Relaxed surfaces of V3CoNi2Si3 (P21/c)

Miller indices refer to the conventional cell with roughly a = 10.9 Å, b = 6.8 Å, c = 5.9 Å, beta = 90.1°. A slab's termination, or an adsorbate's site, needn't be the most stable one. Unless it was free, the lattice is the bulk crystal's, which may come from another functional.

A (110) slab (8 Co, 16 Ni, 24 Si and 24 V atoms), relaxed in r2SCAN:
72
Lattice="5.9059 0 0 -0.0092 12.7935 0 0 0 25.049" pbc="T T F"
Si 1.512 0.003 7.422
Si 1.432 6.4 7.372
V 0.159 4.205 7.455
V 2.753 10.627 7.55
Ni 2.062 2.197 7.676
Co 0.906 8.585 7.745
Si 4.317 2.456 7.781
Si 4.516 8.872 7.818
Ni 3.76 0.273 7.892
Ni 5.088 6.673 7.871
V 3.095 4.674 8.185
V 5.75 11.05 8.188
V 0.122 1.102 9.204
V 2.806 7.545 9.183
Si 1.356 3.366 9.43
Ni 0.871 5.582 9.507
Si 1.584 9.797 9.506
Co 2.092 11.972 9.528
Ni 5.02 3.602 9.76
Co 3.81 9.983 9.801
Si 4.538 5.82 9.851
Si 4.307 12.179 9.87
V 3.104 1.651 10.018
V 5.758 8.099 9.969
V 2.802 4.466 11.122
V 0.128 10.905 11.177
Si 1.371 0.321 11.342
Si 1.571 6.724 11.317
Ni 0.853 2.513 11.43
Ni 2.102 8.892 11.47
Co 5.048 0.542 11.684
Ni 3.821 6.94 11.693
Si 4.517 2.719 11.777
Si 4.35 9.128 11.793
V 3.096 11.377 11.949
V 5.739 5.005 11.967
V 2.8 1.416 13.1
V 0.157 7.789 13.082
Si 1.547 3.665 13.257
Si 1.38 10.075 13.272
Ni 2.075 5.853 13.356
Co 0.849 12.251 13.365
Ni 3.795 3.901 13.58
Ni 5.043 10.28 13.619
Si 4.326 6.069 13.732
Si 4.526 12.472 13.707
V 5.768 1.888 13.872
V 3.095 8.328 13.927
V 2.793 11.143 15.031
V 0.139 4.695 15.08
Si 1.59 0.615 15.179
Co 2.087 2.811 15.248
Si 1.359 6.973 15.198
Ni 0.876 9.191 15.289
Co 3.804 0.821 15.521
Si 4.312 2.997 15.544
Ni 5.025 7.212 15.542
Si 4.54 9.427 15.619
V 5.774 11.691 15.845
V 3.09 5.249 15.866
V 0.146 1.744 16.861
V 2.801 8.119 16.864
Si 1.381 3.922 17.231
Ni 0.809 6.121 17.178
Ni 2.137 12.521 17.157
Co 4.991 4.209 17.304
Si 1.58 10.338 17.268
Ni 3.835 10.596 17.373
V 3.144 2.166 17.5
V 5.738 8.588 17.595
Si 4.384 12.79 17.627
Si 4.465 6.393 17.677

A (10-1) slab (8 Co, 16 Ni, 24 Si and 24 V atoms), relaxed in r2SCAN:
72
Lattice="6.8128 0 0 0 12.3389 0 0 0 25.5121" pbc="T T F"
Si 4.257 4.669 7.4
V 5.456 2.505 7.509
Co 3.111 2.846 8.076
Ni 6.409 4.891 8.17
V 4.707 6.901 8.341
Si 5.987 9.059 8.291
Si 0.857 3.013 8.476
V 2.17 5.184 8.798
Ni 0.375 7.217 8.824
Ni 3.843 9.408 9.046
Si 4.225 1.156 9.112
V 5.563 11.351 9.14
Si 2.538 7.599 9.276
V 1.19 9.722 9.647
Ni 3.008 11.696 9.665
Co 6.408 1.646 9.781
V 4.654 3.673 9.834
Si 0.855 12.161 10.094
Si 6.017 5.846 10.155
V 2.185 1.977 10.406
Co 0.436 4.028 10.497
Ni 3.816 6.249 10.72
V 5.598 8.285 10.745
Si 4.241 10.445 11.015
Si 2.593 4.376 11.127
V 1.258 6.556 11.37
Ni 2.987 8.61 11.375
V 4.625 0.564 11.542
Ni 6.425 10.807 11.569
Si 5.984 2.698 11.766
Si 0.839 8.951 12.01
Ni 0.42 0.862 12.165
V 2.166 11.179 12.166
Co 3.83 3.043 12.425
V 5.578 5.08 12.492
Si 4.232 7.266 12.709
Si 2.581 1.228 12.803
V 1.235 3.414 13.02
Co 2.982 5.45 13.087
Ni 6.392 7.632 13.346
V 4.647 9.654 13.346
Si 5.973 11.882 13.502
Si 0.829 5.796 13.746
Ni 0.388 10.025 13.943
V 2.188 7.929 13.97
V 5.555 1.937 14.143
Ni 3.825 12.222 14.137
Si 4.219 4.118 14.385
Si 2.572 10.387 14.497
V 1.215 0.208 14.767
Ni 2.997 2.245 14.792
Co 6.377 4.466 15.015
V 4.628 6.517 15.106
Si 0.795 2.647 15.357
Si 5.958 8.671 15.418
V 2.158 4.821 15.678
Co 0.405 6.848 15.732
Ni 3.804 9.136 15.847
V 5.622 11.111 15.865
Si 4.274 0.894 16.236
Si 2.587 7.337 16.4
V 1.249 9.481 16.372
Ni 2.969 11.425 16.466
Ni 6.438 1.276 16.688
V 4.641 3.309 16.715
Si 5.955 5.48 17.036
V 2.105 1.593 17.172
Si 0.825 11.773 17.221
Ni 0.404 3.602 17.342
Co 3.701 5.647 17.436
V 1.355 5.989 18.003
Si 2.554 3.825 18.113

A (20-1) slab (12 Co, 24 Ni, 36 Si and 36 V atoms), relaxed in r2SCAN:
108
Lattice="6.8128 0 0 0 16.0312 0 0 0 26.9704" pbc="T T F"
Si 5.991 7.053 7.348
V 5.634 9.472 7.525
Ni 2.962 10.005 7.875
Si 4.235 2.561 8.014
Ni 3.868 7.666 7.994
V 4.706 5.028 8.149
Si 0.866 10.757 8.166
Co 0.351 5.539 8.513
V 1.191 8.222 8.48
V 5.521 0.485 8.717
Co 6.363 3.138 8.668
Si 5.96 14.056 8.678
Si 2.54 6.069 8.807
Ni 3.027 0.964 9.106
V 2.205 3.616 9.118
V 4.693 11.865 9.245
Ni 3.825 14.573 9.245
Si 0.857 1.48 9.398
Si 4.212 9.356 9.512
Ni 0.37 12.412 9.664
V 1.192 15.049 9.743
V 5.593 7.251 9.911
Ni 6.419 9.915 9.924
Si 2.563 12.913 10.053
Si 5.978 4.771 10.2
Co 2.969 7.738 10.424
V 2.144 10.453 10.381
V 4.648 2.649 10.532
Co 3.811 5.313 10.611
Si 4.234 0.141 10.784
Si 0.834 8.308 10.946
V 1.276 5.84 11.048
Ni 0.447 3.139 11.081
Ni 6.413 0.697 11.219
V 5.602 14.038 11.244
Si 6 11.55 11.427
Si 2.609 3.698 11.575
V 2.177 1.213 11.703
Ni 2.979 14.555 11.709
Ni 3.809 12.096 11.848
V 4.653 9.418 11.954
Si 4.244 6.946 12.102
Si 0.831 15.108 12.21
V 1.237 12.622 12.342
Co 0.419 9.956 12.41
V 5.587 4.812 12.627
Co 6.394 7.466 12.598
Si 5.958 2.33 12.745
Si 2.578 10.489 12.883
Ni 2.985 5.346 13.103
V 2.165 8.001 13.061
V 4.6 0.18 13.259
Ni 3.811 2.825 13.258
Si 4.223 13.719 13.408
Si 0.816 5.879 13.563
Ni 0.405 0.741 13.713
V 1.194 3.387 13.712
V 5.572 11.597 13.91
Ni 6.391 14.252 13.868
Si 5.984 9.108 14.087
Si 2.552 1.237 14.226
V 2.181 14.786 14.344
Co 2.988 12.131 14.372
V 4.643 6.975 14.629
Co 3.825 9.641 14.56
Si 4.237 4.489 14.761
Si 0.837 12.652 14.868
V 1.246 10.18 15.017
Ni 0.402 7.501 15.122
V 5.584 2.354 15.267
Ni 6.385 5.043 15.262
Si 6.016 15.9 15.396
Si 2.593 8.047 15.543
V 2.196 5.56 15.726
Ni 3.007 2.869 15.752
Ni 3.854 0.427 15.89
V 4.683 13.758 15.922
Si 4.241 11.289 16.024
Si 0.828 3.425 16.187
V 1.242 0.917 16.439
Co 0.404 14.284 16.36
Co 6.375 11.859 16.546
V 5.55 9.145 16.589
Si 2.572 14.826 16.771
Si 5.97 6.684 16.918
Ni 3.012 9.683 17.047
V 2.187 12.347 17.06
V 4.599 4.549 17.228
Ni 3.777 7.185 17.307
Si 0.806 10.242 17.458
Si 4.264 2.087 17.572
Ni 0.419 5.024 17.726
V 1.286 7.733 17.725
Ni 6.434 2.602 17.864
V 5.611 15.981 17.853
Si 5.946 13.529 18.164
Co 2.957 0.428 18.303
V 2.115 3.081 18.254
Si 2.554 5.541 18.292
V 4.597 11.376 18.491
Co 3.758 14.058 18.458
Si 4.272 8.84 18.805
V 1.299 14.569 18.822
Si 0.828 1.005 18.956
Ni 0.461 11.931 18.977
Ni 6.368 9.593 19.095
V 2.227 10.125 19.445
Si 2.584 12.544 19.623

A (201) slab (12 Co, 24 Ni, 36 Si and 36 V atoms, net moment 0.1 μB), relaxed in r2SCAN with the first 42 atoms held:
108
Lattice="6.8128 0 0 0 16.0176 0 0 0 26.9933" pbc="T T F"
Ni 3.819 8.995 11.257
V 4.596 11.631 11.273
Si 4.264 14.138 11.44
Si 0.836 5.959 11.572
V 1.209 8.449 11.728
Ni 0.401 11.119 11.766
Ni 6.411 13.602 11.913
V 5.604 0.254 11.951
Si 5.977 2.745 12.107
Si 2.549 10.583 12.239
V 2.217 13.09 12.407
Ni 2.994 15.727 12.422
Co 3.822 2.197 12.591
V 4.643 4.841 12.597
Si 4.233 7.331 12.759
Si 0.826 15.214 12.916
V 1.237 1.687 13.078
Co 0.415 4.331 13.085
Ni 6.4 6.819 13.253
V 5.623 9.455 13.269
Si 5.955 11.962 13.437
Si 2.57 3.783 13.568
V 2.198 6.273 13.724
Ni 3.005 8.943 13.762
Ni 3.808 11.426 13.91
V 4.615 14.096 13.948
Si 4.243 0.569 14.104
Si 0.858 8.407 14.235
V 1.19 10.914 14.403
Ni 0.412 13.551 14.419
Co 6.398 0.021 14.587
V 5.576 2.665 14.594
Si 5.986 5.155 14.756
Si 2.58 13.038 14.913
Co 2.991 2.155 15.081
V 2.17 15.528 15.075
Ni 3.819 4.643 15.25
V 4.596 7.279 15.265
Si 4.264 9.786 15.433
Si 0.836 1.607 15.565
V 1.209 4.097 15.721
Ni 0.401 6.767 15.759
Si 4.249 2.63 7.35
V 4.569 0.204 7.523
Ni 0.452 15.688 7.907
Ni 6.355 2 7.994
Si 5.991 7.122 8.028
V 5.546 4.664 8.133
Si 2.534 14.912 8.196
V 2.262 1.442 8.462
Ni 3.034 4.131 8.474
Co 3.827 6.532 8.64
V 4.721 9.171 8.744
Si 4.244 11.631 8.708
Si 0.87 3.604 8.791
V 1.239 6.058 9.117
Co 0.36 8.71 9.149
Ni 6.376 11.14 9.288
V 5.529 13.818 9.263
Si 5.977 0.312 9.509
Si 2.556 8.189 9.453
Ni 3.025 13.28 9.714
V 2.199 10.64 9.777
V 4.616 2.431 9.923
Ni 3.793 15.768 9.937
Si 0.835 12.774 10.119
Si 4.226 4.926 10.171
Ni 0.436 1.924 10.427
V 1.238 15.245 10.396
V 5.566 7.027 10.549
Co 6.408 4.356 10.589
Si 5.976 9.522 10.81
Si 2.584 1.379 10.937
V 2.144 3.852 11.064
Co 2.975 6.542 11.078
Ni 6.389 9.21 15.912
V 5.57 11.938 15.96
Si 5.985 14.409 16.085
Si 2.564 6.215 16.201
V 2.198 8.721 16.409
Ni 3.001 11.385 16.416
V 4.678 0.515 16.595
Co 3.844 13.814 16.588
Si 0.823 10.845 16.838
Si 4.208 2.976 16.863
V 1.238 13.353 17.138
Co 0.396 16.011 17.073
V 5.608 5.094 17.22
Ni 6.411 2.481 17.287
Si 2.593 15.449 17.484
Si 5.935 7.56 17.566
V 2.096 1.923 17.735
Ni 2.981 4.634 17.746
Ni 3.768 7.054 17.879
V 4.598 9.709 17.897
Si 4.256 12.158 18.234
Si 0.836 4.101 18.291
V 1.274 6.563 18.255
Ni 0.43 9.205 18.357
Co 6.434 11.606 18.509
V 5.579 14.311 18.542
Si 5.96 0.818 18.797
V 2.09 11.136 18.908
Si 2.563 8.653 18.956
Co 2.941 13.782 19.007
Ni 3.826 0.144 19.114
V 1.185 15.554 19.451
Si 0.796 13.149 19.661

A (101) slab (8 Co, 16 Ni, 24 Si and 24 V atoms, net moment 2.1 μB), relaxed in r2SCAN with the first 30 atoms held:
72
Lattice="6.8128 0 0 0 12.3301 0 0 0 25.536" pbc="T T F"
Co 3.822 1.029 10.724
V 5.604 11.314 10.748
Si 4.264 9.13 10.955
Si 2.57 2.846 11.135
V 1.237 0.704 11.35
Ni 2.994 10.951 11.37
V 4.596 6.703 11.608
Ni 6.411 8.776 11.576
Si 5.986 4.529 11.814
Si 0.826 10.626 12.003
Ni 0.401 6.379 12.241
V 2.217 8.451 12.208
Ni 3.819 4.204 12.447
V 5.576 2.12 12.467
Si 4.243 12.309 12.682
Si 2.549 6.025 12.862
Co 2.991 1.796 13.093
V 1.209 3.84 13.069
V 4.615 9.902 13.341
Co 6.398 11.947 13.317
Si 5.955 7.717 13.548
Si 0.836 1.434 13.728
V 2.17 11.622 13.943
Ni 0.412 9.538 13.963
V 5.623 5.291 14.202
Ni 3.808 7.364 14.169
Si 4.233 3.117 14.407
Si 2.58 9.213 14.597
Ni 3.005 4.966 14.834
V 1.19 7.039 14.802
Si 4.255 2.612 7.389
V 5.455 4.758 7.482
Co 3.103 4.414 8.108
Co 6.441 2.368 8.165
V 4.703 0.376 8.335
Si 5.982 10.536 8.281
Si 0.852 4.248 8.494
Ni 0.378 0.034 8.827
V 2.164 2.074 8.779
Ni 3.842 10.174 9.018
Si 4.235 6.077 9.149
V 5.599 8.23 9.124
Si 2.556 12 9.304
V 1.185 9.867 9.648
Ni 3.01 7.872 9.668
V 4.654 3.54 9.832
Ni 6.417 5.62 9.837
Si 5.99 1.407 10.133
Si 0.878 7.442 10.169
Co 0.416 3.223 10.499
V 2.208 5.282 10.461
Ni 6.389 2.773 15.021
V 4.643 0.701 15.075
Si 0.835 4.584 15.421
Si 5.973 10.911 15.364
Co 0.419 0.405 15.732
V 2.174 2.399 15.657
V 5.618 8.483 15.895
Co 3.831 10.446 15.865
Si 4.281 6.346 16.269
V 1.249 10.131 16.439
Si 2.628 12.243 16.38
Ni 2.977 8.151 16.525
Ni 6.446 5.954 16.724
V 4.635 3.927 16.757
Si 5.945 1.732 17.051
V 2.122 5.631 17.227
Si 0.829 7.807 17.255
Ni 0.401 3.616 17.381
Ni 3.741 1.585 17.451
V 1.325 1.202 18.003
Si 2.56 3.374 18.113

A (100) slab (4 Co, 8 Ni, 12 Si and 12 V atoms), relaxed in r2SCAN with the first 12 atoms held:
36
Lattice="5.9059 0 0 0 6.8128 0 0 0 23.5947" pbc="T T F"
Co 0.857 0.415 10.893
Si 4.541 0.836 10.878
Si 1.588 2.57 10.878
Co 3.81 2.991 10.893
V 0.152 4.643 10.878
V 3.105 5.576 10.878
V 2.811 1.209 12.677
V 5.764 2.198 12.677
Ni 2.091 3.819 12.698
Si 4.332 4.233 12.681
Si 1.379 5.986 12.681
Ni 5.044 6.4 12.698
Si 4.556 0.761 7.189
Si 1.603 2.646 7.189
Ni 0.888 0.459 7.352
Ni 3.841 2.947 7.352
V 0.134 4.701 7.438
V 3.087 5.518 7.438
V 2.84 1.273 9.038
V 5.793 2.134 9.038
Co 2.079 3.832 9.099
Si 4.323 4.189 9.122
Si 1.37 6.03 9.122
Co 5.032 6.387 9.099
Ni 0.891 0.41 14.494
Si 4.538 0.813 14.477
Si 1.585 2.594 14.477
Ni 3.844 2.996 14.494
V 0.116 4.633 14.571
V 3.069 5.586 14.571
V 2.796 1.238 16.182
V 5.749 2.168 16.182
Ni 2.078 3.847 16.228
Ni 5.031 6.373 16.228
Si 4.291 4.217 16.431
Si 1.338 6.002 16.431

A (11-1) slab (12 Co, 24 Ni, 36 Si and 36 V atoms), relaxed in r2SCAN:
108
Lattice="9.0163 0 0 -3.8746 11.7148 0 0 0 27.7201" pbc="T T F"
V 3.022 2.082 7.586
Si 1.538 4.151 7.584
Si 4.863 0.297 7.888
Ni 0.337 2.325 7.927
V 7.394 0.341 8.323
Ni 5.37 2.44 8.392
Ni 3.663 4.382 8.392
V 1.895 6.332 8.744
Si 4.353 6.491 8.73
Si 1.424 0.637 8.815
V -0.862 10.439 8.829
Ni -0.247 4.64 8.92
Si 7.485 2.782 9.038
Si 0.895 8.568 9.156
Co 5.401 10.556 9.271
V 6.032 4.747 9.531
V 3.331 8.632 9.622
Co 3.599 0.974 9.739
Co 1.486 10.708 9.68
V 1.707 2.983 9.944
V -0.888 6.896 10.023
Co -0.287 1.218 10.228
Si 4.188 3.108 10.159
Si -2.356 8.973 10.197
Si 3.592 11.04 10.536
Ni 5.42 7.166 10.609
Si 0.892 5.265 10.725
V 6.065 1.435 10.759
V 3.364 5.409 10.887
Ni 1.49 7.415 11.132
Ni -0.23 9.339 11.101
V -2.137 11.391 11.24
V -0.942 3.591 11.393
Si 0.382 11.483 11.514
Ni 4.91 9.54 11.611
Si 6.695 5.688 11.724
Si 3.61 7.725 11.928
Ni 5.385 3.852 11.973
Si 0.903 1.916 12.058
V 2.192 9.809 12.191
V 3.41 2.009 12.312
Ni 1.515 4.052 12.492
Ni -0.247 6.043 12.531
V -2.115 8.085 12.644
V 8.114 0.289 12.764
Ni 4.879 6.216 13.003
Si 0.361 8.167 12.951
Si 6.667 2.333 13.057
Co 5.392 0.514 13.347
Si 3.614 4.378 13.296
Si -2.946 10.335 13.401
V 2.196 6.454 13.587
V -0.472 10.444 13.639
Co 1.521 0.728 13.856
Co -0.241 2.677 13.863
V 6.893 4.675 14.08
V 4.224 8.666 14.132
Si 0.351 4.784 14.318
Co 4.904 2.891 14.372
Si 2.807 10.742 14.423
Si 3.628 1.072 14.662
Ni 1.542 8.903 14.716
Si 6.06 6.953 14.768
V 2.181 3.116 14.955
V -0.481 7.035 15.075
Ni -2.348 9.076 15.188
Ni 4.906 11.067 15.227
V 6.886 1.396 15.407
V 4.229 5.31 15.528
Si 0.377 1.488 15.661
Ni 1.036 11.267 15.746
Si 2.811 7.395 15.792
Si -0.274 9.432 15.995
Ni 1.511 5.579 16.108
Si 6.039 3.637 16.205
V -1.653 11.529 16.327
V -0.458 3.728 16.479
Ni 6.651 5.78 16.618
Ni 4.931 7.704 16.587
V 3.057 9.711 16.833
V 4.231 1.97 16.961
Si 5.529 9.854 16.994
Ni 1.001 7.953 17.11
Si 2.829 4.079 17.183
Co 1.567 2.187 17.491
Si -0.24 6.147 17.522
Si 6.108 0.296 17.56
V -1.708 8.223 17.696
V 8.589 0.422 17.775
Co 6.697 2.43 17.981
Co 4.935 4.411 18.039
V 3.09 6.488 18.097
V 0.388 10.373 18.188
Co 1.02 4.564 18.448
Si 5.526 6.552 18.563
Si 2.811 0.622 18.681
Ni -2.349 10.479 18.799
Si -0.145 2.767 18.904
V 7.283 4.68 18.89
Si 2.068 8.628 18.989
V 4.526 8.787 18.976
Ni 4.926 0.964 19.328
Ni 2.758 10.738 19.327
V 2.901 3.063 19.396
Ni 0.943 1.08 19.792
Si 5.432 3.108 19.831
V 7.273 1.322 20.133
Si 4.883 10.968 20.135

A (010) slab (8 Co, 16 Ni, 24 Si and 24 V atoms, net moment 4.6 μB), relaxed in r2SCAN:
72
Lattice="5.9059 0 0 -0.0092 10.8287 0 0 0 27.2529" pbc="T T F"
V 3.098 2.81 7.431
V 3.102 6.273 7.438
V 3.079 9.874 7.442
Si 1.26 4.529 7.473
Si 1.306 8.078 7.561
Si 1.357 0.925 7.659
Co 5.017 0.885 8.205
Ni 5.051 4.523 8.179
Ni 5.041 8.117 8.172
Ni 0.876 2.743 8.908
Ni 0.858 6.298 8.893
Co 0.879 9.903 8.865
Si 4.573 2.716 9.395
Si 4.562 6.32 9.412
Si 4.574 9.911 9.414
V 2.753 4.516 9.615
V 2.81 0.904 9.732
V 2.776 8.121 9.664
V 5.774 0.877 10.695
V 5.774 8.145 10.737
V 5.752 4.514 10.766
Si 1.582 6.319 11.036
Si 1.579 2.707 11.071
Si 1.601 9.931 11.065
Ni 3.816 2.711 11.524
Ni 3.81 6.314 11.533
Co 3.803 9.92 11.53
Co 2.095 0.909 12.325
Ni 2.083 4.526 12.321
Ni 2.086 8.111 12.328
Si 4.316 0.892 12.77
Si 4.314 4.511 12.795
Si 4.321 8.132 12.768
V 0.149 2.693 13.121
V 0.155 6.322 13.093
V 0.157 9.939 13.134
V 3.102 2.693 14.132
V 3.11 9.939 14.119
V 3.108 6.322 14.159
Si 1.363 0.892 14.483
Si 1.361 4.511 14.458
Si 1.368 8.132 14.485
Co 5.048 0.909 14.928
Ni 5.036 4.526 14.932
Ni 5.039 8.111 14.925
Ni 0.863 2.711 15.728
Ni 0.857 6.314 15.719
Co 0.85 9.92 15.723
Si 4.532 2.707 16.182
Si 4.535 6.319 16.217
Si 4.554 9.931 16.188
V 2.799 4.514 16.487
V 2.821 8.145 16.516
V 2.821 0.877 16.558
V 5.763 0.904 17.521
V 5.706 4.516 17.638
V 5.729 8.121 17.589
Si 1.609 6.32 17.841
Si 1.621 9.911 17.839
Si 1.62 2.716 17.858
Ni 3.828 2.743 18.345
Ni 3.811 6.298 18.36
Co 3.832 9.903 18.388
Co 2.064 0.885 19.048
Ni 2.098 4.523 19.074
Ni 2.088 8.117 19.081
Si 4.31 0.925 19.594
Si 4.259 8.078 19.692
V 0.145 2.81 19.822
Si 4.213 4.529 19.78
V 0.149 6.273 19.815
V 0.126 9.874 19.811

A (111) slab (12 Co, 24 Ni, 36 Si and 36 V atoms, net moment 2.5 μB), relaxed in r2SCAN with the first 42 atoms held:
108
Lattice="9.0163 0 0 3.8625 11.7095 0 0 0 27.7396" pbc="T T F"
Si 8.098 3.585 11.527
Ni 3.602 5.529 11.609
Si 5.39 9.411 11.678
Si 11.334 7.362 11.887
Si 4.771 1.423 12.043
Co 4.11 11.224 11.971
V 9.947 5.264 12.206
V 7.278 1.319 12.295
Ni 7.494 9.059 12.487
Co 9.246 11.017 12.474
V 5.642 7.038 12.683
V 2.941 3.074 12.758
Si 8.122 6.934 12.926
Ni 3.609 8.853 12.987
Si 1.526 1.006 13.056
Ni 9.269 2.856 13.344
Si 11.353 10.703 13.274
Si 4.757 4.775 13.404
V 7.237 4.671 13.647
V 9.938 8.635 13.573
Ni 5.384 2.651 13.844
Co 3.633 0.693 13.856
V 5.601 10.39 14.035
V 2.931 6.445 14.125
Si 8.108 10.286 14.287
Co 8.769 0.486 14.359
Si 1.545 4.348 14.443
Si 7.489 2.299 14.653
Ni 9.277 6.181 14.721
Si 4.781 8.125 14.804
V 6.048 0.238 14.924
V 7.257 8.033 15.037
Ni 5.375 5.981 15.207
Ni 3.635 4.031 15.25
V 1.753 1.979 15.42
V 11.979 9.774 15.534
Si 4.229 1.887 15.654
Ni 8.75 3.831 15.736
Si 10.538 7.713 15.805
Si 7.466 5.664 16.014
Co 9.258 9.526 16.098
Si 4.764 11.435 16.17
Si 9.277 10.945 7.549
V 6.87 1.303 7.571
Co 4.183 1.072 7.893
Si 8.74 3.074 7.883
Co 9.229 0.935 8.348
V 2.276 2.929 8.257
Ni 11.392 10.703 8.388
Si 3.069 8.599 8.709
V 9.621 8.747 8.711
Si 5.289 2.749 8.806
V 6.881 4.658 8.805
Ni 7.506 10.44 8.908
Si 2.348 0.563 9.051
Si 8.603 6.528 9.127
Ni 4.15 4.529 9.33
V 4.733 10.346 9.518
V 11.064 6.463 9.598
Co 7.48 2.4 9.729
Ni 9.235 4.382 9.69
V 5.569 0.406 9.893
V 6.846 8.188 10.013
Si 8.073 0.259 10.156
Co 3.582 2.143 10.225
Si 5.39 6.113 10.214
Si 2.322 4.021 10.502
Ni 4.136 7.904 10.582
V 0.91 1.895 10.737
Si 8.663 9.82 10.703
V 11.13 9.682 10.884
Ni 7.517 5.733 11.103
Ni 9.225 7.654 11.096
V 5.608 3.679 11.276
V 6.821 11.469 11.393
V 6.099 3.563 16.369
V 7.286 11.324 16.451
Ni 3.629 7.381 16.599
Co 5.362 9.307 16.627
V 10.786 5.377 16.823
V 8.087 1.408 16.946
Si 4.243 5.236 17.024
Ni 8.733 7.147 17.12
Si 10.55 11.022 17.148
Si 7.492 8.962 17.438
Ni 5.426 1.208 17.479
Si 9.948 3.092 17.543
V 6.012 6.895 17.678
V 3.412 2.959 17.787
Ni 1.568 0.96 17.943
Co 3.645 10.709 18.033
V 10.755 8.677 18.104
V 8.118 4.714 18.199
Co 8.756 10.508 18.438
Si 4.214 8.562 18.524
Si 6.69 2.738 18.739
Ni 5.395 4.606 18.813
Si 3.72 0.584 18.928
V 6.018 10.35 18.89
V 3.27 6.315 19.009
Si 9.828 6.466 18.976
Ni 8.816 2.391 19.328
Ni 1.486 4.348 19.318
V 6.877 0.282 19.377
Si 0.365 0.248 19.843
Ni 4.782 2.302 19.788
Si 3.603 4.137 20.148
V 2.142 2.059 20.174

A (011) slab (12 Co, 24 Ni, 36 Si and 36 V atoms), relaxed in r2SCAN:
108
Lattice="9.0163 0 0 -0.006 10.8287 0 0 0 26.6832" pbc="T T F"
Si 8.628 4.501 7.192
Si 8.635 8.143 7.233
Si 8.669 0.884 7.262
V 6.868 6.31 7.436
V 6.871 2.687 7.473
V 6.853 9.946 7.493
V 2.148 4.489 7.629
V 2.208 0.801 7.684
V 2.145 8.255 7.681
Co 4.082 9.919 8.04
Ni 4.117 2.696 8.057
Ni 4.132 6.321 8.056
Si 5.327 4.504 8.219
Si 5.334 0.897 8.311
Si 5.34 8.125 8.283
Ni 0.224 2.716 8.469
Ni 0.203 6.309 8.457
Co 0.221 9.914 8.478
Co 7.489 0.902 9.25
Ni 7.485 4.515 9.256
Si 2.301 6.326 9.338
Ni 7.478 8.118 9.265
Si 2.318 2.691 9.383
Si 2.312 9.936 9.473
Co 3.605 0.902 9.83
Ni 3.601 4.519 9.822
Ni 3.603 8.115 9.84
V 5.602 2.688 10.181
V 5.614 6.307 10.184
V 5.593 9.953 10.165
V 0.886 0.907 10.43
V 0.918 4.511 10.441
V 0.901 8.121 10.421
Si 8.082 2.7 10.45
Si 8.099 6.314 10.463
Si 8.101 9.937 10.458
Si 4.767 4.504 11.74
Si 4.788 0.897 11.769
V 2.939 2.688 11.803
V 2.928 6.314 11.773
Si 4.8 8.129 11.753
V 2.973 9.944 11.851
V 7.278 0.894 12.033
V 7.241 4.507 12.01
V 7.268 8.134 12.012
Ni 0.245 2.713 12.411
Ni 0.251 6.305 12.413
Co 0.242 9.923 12.421
Si 1.519 8.128 12.84
Si 1.522 0.895 12.865
Si 1.543 4.507 12.865
Ni 5.382 2.718 12.965
Ni 5.372 6.306 12.951
Co 5.376 9.921 12.966
Co 3.634 0.908 13.718
Ni 3.638 4.523 13.732
Ni 3.629 8.11 13.718
Si 7.491 2.701 13.843
Si 7.468 6.322 13.818
Si 7.489 9.934 13.818
Co 8.768 0.905 14.262
Ni 8.759 4.523 14.27
Ni 8.765 8.116 14.272
V 1.733 9.934 14.65
V 1.742 2.694 14.671
V 1.769 6.322 14.673
V 6.037 0.885 14.833
Si 4.21 2.699 14.93
V 6.082 4.514 14.91
Si 4.243 6.325 14.943
V 6.071 8.14 14.88
Si 4.222 9.932 14.914
Si 0.909 0.891 16.226
Si 0.911 4.514 16.221
V 8.092 6.318 16.242
Si 0.929 8.129 16.233
V 8.109 2.708 16.262
V 8.124 9.922 16.253
V 3.417 0.876 16.518
V 3.396 4.522 16.499
V 3.408 8.14 16.502
Ni 5.407 2.714 16.843
Ni 5.409 6.309 16.861
Co 5.405 9.927 16.853
Si 6.698 0.893 17.21
Si 6.71 4.503 17.345
Si 6.693 8.138 17.3
Ni 1.533 2.71 17.418
Ni 1.525 6.313 17.428
Co 1.521 9.927 17.434
Co 8.789 0.914 18.205
Ni 8.808 4.52 18.227
Ni 8.786 8.112 18.214
Si 3.67 2.704 18.401
Si 3.676 9.932 18.372
Si 3.684 6.325 18.464
Co 4.928 0.91 18.643
Ni 4.878 4.507 18.627
Ni 4.893 8.133 18.626
V 6.865 2.573 19.003
V 6.802 10.028 18.999
V 6.862 6.34 19.054
V 2.157 0.883 19.191
V 2.142 4.518 19.247
V 2.139 8.141 19.211
Si 0.341 9.945 19.421
Si 0.376 2.686 19.451
Si 0.382 6.328 19.492
